Relaxed surfaces of NbTi2Rh2Au2 (I4/mmm)

Miller indices refer to the conventional cell with roughly a = 2.9 Å, c = 26.4 Å. A slab's termination, or an adsorbate's site, needn't be the most stable one. Unless it was free, the lattice is the bulk crystal's, which may come from another functional.

A (001) slab (4 Au, 2 Nb, 4 Rh and 4 Ti atoms), relaxed in r2SCAN:
14
Lattice="2.8888 0 0 0 2.8888 0 0 0 39.3853" pbc="T T F"
Au 0 0 7.422
Ti 1.444 1.444 9.354
Rh 0 0 11.032
Nb 1.444 1.444 12.987
Rh 0 0 14.944
Ti 1.444 1.444 16.627
Au 0 0 18.587
Au 1.444 1.444 20.799
Ti 0 0 22.759
Rh 1.444 1.444 24.441
Nb 0 0 26.399
Rh 1.444 1.444 28.353
Ti 0 0 30.031
Au 1.444 1.444 31.964
